Relaxed surfaces of Ta3O7F (Cmmm)

Miller indices refer to the conventional cell with roughly a = 20.4 Å, b = 3.8 Å, c = 3.9 Å. A slab's termination, or an adsorbate's site, needn't be the most stable one. Unless it was free, the lattice is the bulk crystal's, which may come from another functional.

A (310) slab (8 F, 56 O and 24 Ta atoms), relaxed in r2SCAN with the first 36 atoms held:
88
Lattice="7.8303 0 0 0 11.8639 0 0 0 28.3338" pbc="T T F"
O 0 11.684 11.746
O 3.915 11.684 11.746
Ta 0 4.787 12.309
O 1.958 4.779 12.304
Ta 3.915 4.787 12.309
O 5.873 4.779 12.304
O 0 9.064 12.488
O 3.915 9.064 12.488
Ta 0 1.477 12.667
O 1.958 1.485 12.671
Ta 3.915 1.477 12.667
O 5.873 1.485 12.671
O 0 6.444 13.23
O 3.915 6.444 13.23
O 0 3.395 13.733
O 3.915 3.395 13.733
Ta 0 8.131 14.167
F 1.958 8.131 14.167
Ta 3.915 8.131 14.167
F 5.873 8.131 14.167
O 0 1.003 14.601
O 3.915 1.003 14.601
O 0 9.817 15.104
O 3.915 9.817 15.104
Ta 0 2.921 15.667
O 1.958 2.912 15.662
Ta 3.915 2.921 15.667
O 5.873 2.912 15.662
O 0 7.197 15.846
O 3.915 7.197 15.846
Ta 0 11.474 16.025
O 1.958 11.483 16.03
Ta 3.915 11.474 16.025
O 5.873 11.483 16.03
O 0 4.578 16.588
O 3.915 4.578 16.588
F 1.994 11.646 6.671
O 3.911 4.815 7.985
O 7.79 4.831 8
Ta 1.984 0.296 8.438
O 0.607 1.688 8.509
O 5.856 6.759 8.512
O 3.34 1.698 8.554
O 1.943 6.783 8.604
Ta 0.053 6.535 8.924
Ta 3.998 6.516 8.916
O 5.857 3.178 9.2
Ta 0.149 3.365 9.259
Ta 3.978 3.351 9.257
O 0.692 11.013 9.288
O 3.264 10.996 9.276
O 1.954 3.711 9.498
O 7.715 8.352 9.744
O 3.989 8.325 9.772
O 4.028 5.435 10.422
O 7.806 5.497 10.448
F 5.874 10.224 10.488
Ta 0.027 9.959 10.768
Ta 3.897 9.95 10.771
F 1.959 9.638 11.082
O 3.924 2.93 11.231
O 7.806 2.933 11.222
O 0.009 1.467 17.103
O 3.891 1.465 17.111
F 5.874 6.624 17.252
Ta 3.942 6.303 17.566
Ta 7.813 6.311 17.563
F 1.958 6.038 17.846
O 0.113 10.827 17.912
O 3.891 10.764 17.886
O 0.073 7.936 18.562
O 3.8 7.909 18.59
O 5.869 0.687 18.835
O 4.607 5.249 19.046
Ta 0.063 1.046 19.077
Ta 4.064 1.033 19.075
O 1.942 1.22 19.133
O 7.179 5.265 19.058
Ta 0.083 9.745 19.418
Ta 3.968 9.727 19.41
O 5.859 9.478 19.73
O 4.523 2.71 19.825
O 7.255 2.7 19.78
O 1.94 9.502 19.821
Ta 5.899 4.101 19.896
O 3.875 11.43 20.334
O 7.827 11.446 20.349
F 5.909 4.615 21.663

A (310) slab (4 F, 28 O and 12 Ta atoms), relaxed in r2SCAN with the first 21 atoms held:
44
Lattice="3.9152 0 0 0 11.8639 0 0 0 29.5789" pbc="T T F"
O 0 1.528 12.054
Ta 0 6.264 12.488
F 1.958 6.264 12.488
O 0 11 12.922
O 0 7.951 13.425
O 1.958 1.046 13.983
Ta 0 1.054 13.988
O 0 5.331 14.167
Ta 0 9.607 14.346
O 1.958 9.616 14.351
O 0 2.711 14.909
O 0 11.526 15.412
Ta 0 4.398 15.846
F 1.958 4.398 15.846
O 0 9.133 16.28
O 0 6.084 16.783
O 1.958 11.043 17.342
Ta 0 11.052 17.346
O 0 3.464 17.525
Ta 0 7.741 17.704
O 1.958 7.749 17.709
O 0 7.719 7.685
Ta 0 8.267 9.311
O 0 1.161 9.634
F 1.958 8.303 9.647
O 0 10.132 9.61
O 1.958 3.051 10.333
Ta 0 2.822 10.673
O 0 6.952 10.717
Ta 0 11.57 10.856
O 1.958 11.472 11.01
O 0 4.467 11.674
O 0 0.729 18.519
O 0 9.606 18.714
Ta 0 2.557 19.115
F 1.958 2.327 19.272
O 0 6.78 19.434
O 0 3.769 20.447
O 1.958 8.979 20.587
Ta 0 9.275 20.786
Ta 0 5.982 21.088
O 1.958 5.598 21.311
O 0 10.814 21.557
O 0 7.557 21.984

A (100) slab (2 F, 14 O and 6 Ta atoms), relaxed in r2SCAN:
22
Lattice="3.8423 0 0 0 3.9152 0 0 0 33.9704" pbc="T T F"
O 0 0 7.576
O 1.921 1.958 7.745
Ta 1.921 0 8.001
O 1.921 0 9.874
O 0 0 11.819
Ta 1.921 0 11.802
F 1.921 1.958 11.785
O 1.921 0 13.73
Ta 1.921 0 15.625
O 1.921 1.958 15.635
O 0 0 16.152
O 1.921 0 17.819
Ta 0 0 18.345
O 0 1.958 18.336
O 0 0 20.241
Ta 0 0 22.169
O 1.921 0 22.151
F 0 1.958 22.186
O 0 0 24.097
Ta 0 0 25.969
O 0 1.958 26.225
O 1.921 0 26.395
